Relaxed structures: P-3m1 CaO2H2(0001) on Pm-3m Mg3NF3(100)

5 cells of CaO2H2(0001) on 3 of Mg3NF3(100), with [1-100] along [011]; the film is strained by −0.7% and −4.4% in the plane and +1.6% along its normal. The learned potential PET-MAD placed the film on the substrate, for up to three pairs of terminations. DFT then relaxed up to 6 Å on each side of the interface, with the rest of the substrate held and the rest of the film rigid, and the same atoms of each slab alone.

The interface (20 Ca, 45 F, 40 H, 45 Mg, 15 N and 40 O atoms), relaxed in r2SCAN+rVV10:
205
Lattice="4.1812 4.1812 0 -8.3625 4.1812 0 0 0 53.76" pbc="T T F"
F -4.186 4.178 7.335
F -0.005 4.178 7.335
F 4.177 4.178 7.335
Mg -0.005 2.087 7.545
Mg -6.277 4.178 7.546
Mg -2.096 4.178 7.546
Mg 2.085 4.178 7.546
Mg -4.186 6.269 7.545
Mg -0.005 6.269 7.545
N -2.096 2.088 7.584
N 2.085 2.088 7.584
N -2.096 6.269 7.584
Mg -2.095 2.088 9.676
F -0.003 2.087 9.683
Mg 2.086 2.088 9.676
F -6.277 4.179 9.683
F -2.095 4.179 9.683
F 2.086 4.179 9.683
F -4.184 6.269 9.683
Mg -2.095 6.269 9.676
F -0.003 6.269 9.683
F 0 0 11.789
N -2.091 2.09 11.785
Mg -0.001 2.089 11.778
N 2.09 2.089 11.785
Mg -6.272 4.18 11.777
F -4.182 4.181 11.789
Mg -2.091 4.18 11.777
F 0 4.181 11.789
Mg 2.09 4.18 11.777
Mg -4.182 6.27 11.778
N -2.091 6.271 11.785
Mg -0.001 6.27 11.778
F -4.181 2.091 13.88
Mg -2.091 2.091 13.88
F 0 2.091 13.88
Mg 2.091 2.091 13.88
F -6.272 4.181 13.88
F -2.091 4.181 13.88
F 2.091 4.181 13.88
F -4.181 6.272 13.88
Mg -2.091 6.272 13.88
F 0 0 15.97
Mg -4.181 2.091 15.97
N -2.091 2.091 15.97
Mg 0 2.091 15.97
N 2.091 2.091 15.97
Mg -6.272 4.181 15.97
F -4.181 4.181 15.97
Mg -2.091 4.181 15.97
F 0 4.181 15.97
Mg 2.091 4.181 15.97
Mg -4.181 6.272 15.97
N -2.091 6.272 15.97
F -4.181 2.091 18.061
Mg -2.091 2.091 18.061
F 0 2.091 18.061
Mg 2.091 2.091 18.061
F -6.272 4.181 18.061
F -2.091 4.181 18.061
F 2.091 4.181 18.061
F -4.181 6.272 18.061
Mg -2.091 6.272 18.061
F 0 0 20.152
Mg -4.181 2.091 20.152
N -2.091 2.091 20.152
Mg 0 2.091 20.152
N 2.091 2.091 20.152
Mg -6.272 4.181 20.152
F -4.181 4.181 20.152
Mg -2.091 4.181 20.152
F 0 4.181 20.152
Mg 2.091 4.181 20.152
Mg -4.181 6.272 20.152
N -2.091 6.272 20.152
Mg 2.091 2.093 22.245
F -6.271 4.18 22.249
F 2.086 4.189 22.246
F -4.176 6.274 22.247
F -4.18 2.09 22.254
Mg -2.096 2.098 22.254
F -0.008 2.093 22.252
F -2.091 4.178 22.261
Mg -2.087 6.265 22.253
F -0.002 0.009 24.334
Mg -0.003 2.09 24.345
N 2.093 2.102 24.328
Mg -6.264 4.194 24.342
F -4.175 4.185 24.337
Mg 2.081 4.178 24.337
Mg -4.176 6.282 24.342
N -2.1 2.082 24.367
Mg -2.097 4.181 24.387
F -0.012 4.179 24.352
N -2.087 6.275 24.356
Mg -0.007 6.274 24.358
Mg -2.13 2.021 26.446
F 0.017 2.093 26.413
Mg 2.1 2.123 26.41
F -6.214 4.217 26.396
F -4.171 6.323 26.41
Mg -2.083 6.342 26.444
F -2.108 4.161 26.486
F 2.011 4.151 26.479
F -0.017 6.271 26.481
H -0.473 4.364 27.726
H -0.469 1.437 27.885
H -3.462 3.907 27.895
H -3.536 7.006 27.982
H -5.764 5.094 28.137
O -6.055 5.946 28.51
O -1.083 1.322 28.633
O -2.801 6.916 28.613
O -0.336 4.443 28.677
O -3.606 3.734 28.834
Ca 1.691 3.889 29.474
Ca -0.821 6.394 29.756
Ca -7.551 4.747 29.917
Ca -1.657 3.112 29.992
Ca -4.153 5.566 30.052
O -3.068 1.545 30.903
O 0.379 2.539 30.983
O -4.843 7.55 30.969
O -5.642 4.135 31.061
O -2.198 5.06 31.144
H 1.098 5.541 31.848
H 0.668 2.689 31.889
H 3.202 3.533 31.864
H -5.617 3.879 31.99
H -2.189 5.301 32.077
H -3.514 3.617 32.542
H -0.429 4.434 32.541
H -0.992 1.336 32.567
H -6.053 5.893 32.568
H -3.097 7.084 32.581
O -1.137 1.119 33.495
O -3.646 3.628 33.495
O -0.301 4.465 33.495
O -6.154 6.137 33.495
O -2.809 6.973 33.495
Ca -1.71 3.055 34.681
Ca 1.635 3.891 34.681
Ca -7.563 4.728 34.681
Ca -4.218 5.564 34.681
Ca -0.873 6.4 34.681
O -3.12 1.644 35.866
O 0.225 2.48 35.866
O -5.628 4.152 35.866
O -2.283 4.989 35.866
O -4.792 7.497 35.866
H -3.107 1.654 36.833
H 0.238 2.49 36.833
H -5.616 4.162 36.833
H -2.271 4.998 36.833
H -4.78 7.507 36.833
H -1.143 1.113 37.335
H -3.652 3.622 37.335
H -0.307 4.458 37.335
H -6.161 6.131 37.335
H -2.816 6.967 37.335
O -1.137 1.119 38.302
O -3.646 3.628 38.302
O -0.301 4.465 38.302
O -6.154 6.137 38.302
O -2.809 6.973 38.302
Ca -1.71 3.055 39.488
Ca 1.635 3.891 39.488
Ca -7.563 4.728 39.488
Ca -4.218 5.564 39.488
Ca -0.873 6.4 39.488
O -3.12 1.644 40.673
O 0.225 2.48 40.673
O -5.628 4.152 40.673
O -2.283 4.989 40.673
O -4.792 7.497 40.673
H -3.113 1.651 41.634
H 0.232 2.487 41.634
H -5.622 4.159 41.634
H -2.277 4.995 41.634
H -4.785 7.504 41.634
H -1.153 1.108 42.208
H -3.662 3.616 42.208
H -0.317 4.453 42.208
H -6.17 6.125 42.208
H -2.825 6.961 42.208
O -1.142 1.119 43.169
O -3.651 3.628 43.169
O -0.306 4.464 43.169
O -6.16 6.136 43.169
O -2.815 6.973 43.169
Ca -1.72 3.049 44.356
Ca 1.625 3.885 44.356
Ca -7.574 4.722 44.356
Ca -4.229 5.558 44.356
Ca -0.884 6.394 44.356
O -3.14 1.63 45.525
O 0.205 2.466 45.525
O -5.649 4.139 45.525
O -2.304 4.975 45.525
O -4.813 7.484 45.525
H -3.111 1.647 46.481
H 0.233 2.483 46.481
H -5.62 4.156 46.481
H -2.275 4.992 46.481
H -4.784 7.501 46.481

The strained slab of P-3m1 CaO2H2(0001) alone (20 Ca, 40 H and 40 O atoms), relaxed in r2SCAN+rVV10:
100
Lattice="4.1812 4.1812 0 -8.3625 4.1812 0 0 0 32" pbc="T T F"
H -1.124 1.127 6.611
H -3.633 3.636 6.612
H -0.288 4.472 6.612
H -6.142 6.144 6.612
H -2.797 6.981 6.612
O -1.115 1.145 7.569
O -3.624 3.653 7.569
O -0.279 4.49 7.569
O -6.133 6.162 7.569
O -2.788 6.998 7.569
Ca -1.695 3.073 8.74
Ca 1.65 3.909 8.74
Ca -7.548 4.746 8.74
Ca -4.204 5.582 8.74
Ca -0.859 6.418 8.74
O -3.109 1.659 9.919
O 0.236 2.495 9.919
O -5.618 4.168 9.919
O -2.273 5.004 9.919
O -4.782 7.513 9.919
H -3.097 1.671 10.882
H 0.248 2.507 10.882
H -5.605 4.18 10.882
H -2.26 5.016 10.882
H -4.769 7.525 10.882
H -1.143 1.123 11.448
H -3.652 3.632 11.448
H -0.307 4.468 11.448
H -6.161 6.14 11.448
H -2.816 6.977 11.448
O -1.143 1.128 12.411
O -3.652 3.637 12.411
O -0.307 4.473 12.411
O -6.16 6.145 12.411
O -2.815 6.982 12.411
Ca -1.715 3.064 13.597
Ca 1.629 3.9 13.597
Ca -7.569 4.736 13.597
Ca -4.224 5.572 13.597
Ca -0.879 6.409 13.597
O -3.126 1.652 14.782
O 0.219 2.488 14.782
O -5.634 4.161 14.782
O -2.289 4.997 14.782
O -4.798 7.506 14.782
H -3.113 1.662 15.749
H 0.232 2.498 15.749
H -5.622 4.171 15.749
H -2.277 5.007 15.749
H -4.786 7.516 15.749
H -1.149 1.122 16.251
H -3.658 3.631 16.251
H -0.313 4.467 16.251
H -6.167 6.139 16.251
H -2.822 6.976 16.251
O -1.143 1.128 17.218
O -3.652 3.637 17.218
O -0.307 4.473 17.218
O -6.16 6.145 17.218
O -2.815 6.982 17.218
Ca -1.715 3.064 18.404
Ca 1.629 3.9 18.404
Ca -7.569 4.736 18.404
Ca -4.224 5.572 18.404
Ca -0.879 6.409 18.404
O -3.126 1.652 19.589
O 0.219 2.488 19.589
O -5.634 4.161 19.589
O -2.289 4.997 19.589
O -4.798 7.506 19.589
H -3.119 1.659 20.55
H 0.226 2.495 20.55
H -5.628 4.168 20.55
H -2.283 5.004 20.55
H -4.791 7.513 20.55
H -1.159 1.116 21.125
H -3.667 3.625 21.125
H -0.322 4.461 21.125
H -6.176 6.134 21.125
H -2.831 6.97 21.125
O -1.148 1.127 22.085
O -3.657 3.636 22.085
O -0.312 4.472 22.085
O -6.166 6.145 22.085
O -2.821 6.981 22.085
Ca -1.726 3.058 23.272
Ca 1.619 3.894 23.272
Ca -7.58 4.73 23.272
Ca -4.235 5.566 23.272
Ca -0.89 6.403 23.272
O -3.146 1.638 24.441
O 0.199 2.475 24.441
O -5.655 4.147 24.441
O -2.31 4.983 24.441
O -4.819 7.492 24.441
H -3.117 1.655 25.397
H 0.228 2.492 25.397
H -5.626 4.164 25.397
H -2.281 5 25.397
H -4.79 7.509 25.397

The interface (20 Ca, 45 F, 40 H, 45 Mg, 15 N and 40 O atoms), relaxed in r2SCAN+rVV10:
205
Lattice="4.1812 4.1812 0 -8.3625 4.1812 0 0 0 53.76" pbc="T T F"
Mg -2.095 2.087 7.444
F -0.005 2.088 7.375
Mg 2.087 2.087 7.444
F -6.278 4.179 7.374
F -2.097 4.179 7.374
F 2.084 4.179 7.374
F -4.186 6.27 7.375
Mg -2.095 6.268 7.444
F -0.005 6.27 7.375
N -2.094 2.088 9.497
Mg -0.004 2.087 9.471
N 2.087 2.088 9.497
Mg -6.277 4.179 9.47
F -4.185 4.179 9.509
Mg -2.096 4.179 9.47
F -0.004 4.179 9.509
Mg 2.085 4.179 9.47
F 4.178 4.179 9.509
Mg -4.185 6.269 9.471
N -2.094 6.27 9.497
Mg -0.004 6.269 9.471
Mg -2.092 2.089 11.588
F -0.002 2.089 11.588
Mg 2.089 2.089 11.588
F -6.276 4.18 11.589
F -2.094 4.18 11.589
F 2.087 4.18 11.589
F -4.183 6.271 11.588
Mg -2.092 6.271 11.588
F -0.002 6.271 11.588
F 0 0 13.684
Mg -4.181 2.091 13.684
N -2.091 2.091 13.684
Mg 0 2.091 13.684
N 2.091 2.091 13.684
Mg -6.272 4.181 13.684
F -4.181 4.181 13.684
Mg -2.091 4.181 13.684
F 0 4.181 13.684
Mg 2.091 4.181 13.684
Mg -4.181 6.272 13.684
N -2.091 6.272 13.684
F -4.181 2.091 15.775
Mg -2.091 2.091 15.775
F 0 2.091 15.775
Mg 2.091 2.091 15.775
F -6.272 4.181 15.775
F -2.091 4.181 15.775
F 2.091 4.181 15.775
F -4.181 6.272 15.775
Mg -2.091 6.272 15.775
F 0 0 17.865
Mg -4.181 2.091 17.865
N -2.091 2.091 17.865
Mg 0 2.091 17.865
N 2.091 2.091 17.865
Mg -6.272 4.181 17.865
F -4.181 4.181 17.865
Mg -2.091 4.181 17.865
F 0 4.181 17.865
Mg 2.091 4.181 17.865
Mg -4.181 6.272 17.865
N -2.091 6.272 17.865
F -4.181 2.091 19.956
Mg -2.091 2.091 19.956
F 0 2.091 19.956
Mg 2.091 2.091 19.956
F -6.272 4.181 19.956
F -2.091 4.181 19.956
F 2.091 4.181 19.956
F -4.181 6.272 19.956
Mg -2.091 6.272 19.956
F 0 0 22.048
N 2.093 2.094 22.049
Mg -4.183 2.092 22.06
N -2.097 2.095 22.06
Mg -0.005 2.091 22.052
Mg -6.272 4.177 22.052
F -4.182 4.182 22.057
Mg -2.09 4.179 22.059
F 0 4.18 22.059
Mg 2.089 4.188 22.055
Mg -4.175 6.27 22.055
N -2.087 6.265 22.059
F -0.02 2.086 24.128
Mg 2.113 2.117 24.122
F -6.278 4.161 24.124
F -4.177 2.1 24.191
Mg -2.12 2.1 24.174
F -2.079 4.186 24.191
F 2.082 4.195 24.163
Mg -2.082 6.24 24.172
F -4.168 6.265 24.162
Mg -6.311 4.176 26.146
Mg -0.006 2.05 26.156
N 2.059 2.059 26.181
F 4.144 4.145 26.242
N -2.058 2.102 26.307
Mg 2.063 4.125 26.32
F -4.164 4.205 26.254
F 0.021 4.198 26.255
Mg -4.239 6.247 26.317
N -2.081 6.307 26.305
Mg -4.137 2.139 26.364
Mg -2.044 4.226 26.367
H 1.626 1.64 27.672
H -2.994 6.242 27.849
H -2.137 1.192 27.852
H -1.626 2.955 27.913
H -1.233 6.74 27.904
O 1.202 1.231 28.537
O 1.98 4.593 28.492
O -3.775 6.181 28.488
O -4.714 2.678 28.612
O -1.515 3.659 28.616
Ca 3.965 3.982 29.596
Ca 0.583 3.13 29.693
Ca -5.248 4.778 29.671
Ca -2.839 2.24 29.937
Ca -1.954 5.54 29.935
O 2.545 2.554 30.84
O -0.81 1.69 30.909
O -6.696 3.384 30.909
O -3.419 4.18 31.025
O -0.013 4.966 31.038
H -6.691 3.619 31.844
H -5.627 6.86 31.777
H -0.648 1.604 31.855
H -3.609 4.21 31.971
H -0.082 4.761 31.979
H 1.294 1.348 32.478
H -4.755 2.677 32.468
H -1.528 3.546 32.477
H 1.962 4.551 32.453
H -3.736 6.263 32.463
O 1.155 1.167 33.416
O -4.699 2.839 33.416
O -1.354 3.676 33.416
O 1.991 4.512 33.416
O -3.862 6.184 33.416
Ca -2.763 2.266 34.602
Ca 0.582 3.102 34.602
Ca 3.927 3.939 34.602
Ca -5.271 4.775 34.602
Ca -1.926 5.611 34.602
O -0.828 1.691 35.787
O 2.517 2.527 35.787
O -6.681 3.364 35.787
O -3.337 4.2 35.787
O 0.008 5.036 35.787
H -0.815 1.701 36.754
H 2.53 2.537 36.754
H -6.669 3.373 36.754
H -3.324 4.21 36.754
H 0.021 5.046 36.754
H 1.148 1.161 37.256
H -4.705 2.833 37.256
H -1.36 3.67 37.256
H 1.985 4.506 37.256
H -3.869 6.178 37.256
O 1.155 1.167 38.223
O -4.699 2.839 38.223
O -1.354 3.676 38.223
O 1.991 4.512 38.223
O -3.862 6.184 38.223
Ca -2.763 2.266 39.409
Ca 0.582 3.102 39.409
Ca 3.927 3.939 39.409
Ca -5.271 4.775 39.409
Ca -1.926 5.611 39.409
O -0.828 1.691 40.594
O 2.517 2.527 40.594
O -6.681 3.364 40.594
O -3.337 4.2 40.594
O 0.008 5.036 40.594
H -0.821 1.698 41.555
H 2.524 2.534 41.555
H -6.675 3.37 41.555
H -3.33 4.207 41.555
H 0.015 5.043 41.555
H 1.139 1.155 42.13
H -4.715 2.828 42.13
H -1.37 3.664 42.13
H 1.975 4.5 42.13
H -3.878 6.173 42.13
O 1.15 1.166 43.09
O -4.704 2.839 43.09
O -1.359 3.675 43.09
O 1.986 4.511 43.09
O -3.868 6.184 43.09
Ca -2.773 2.26 44.277
Ca 0.572 3.096 44.277
Ca 3.917 3.933 44.277
Ca -5.282 4.769 44.277
Ca -1.937 5.605 44.277
O -0.848 1.677 45.446
O 2.497 2.514 45.446
O -3.357 4.186 45.446
O -0.012 5.022 45.446
O -2.521 7.531 45.446
H -0.82 1.694 46.402
H 2.525 2.531 46.402
H -6.673 3.367 46.402
H -3.328 4.203 46.402
H 0.017 5.039 46.402
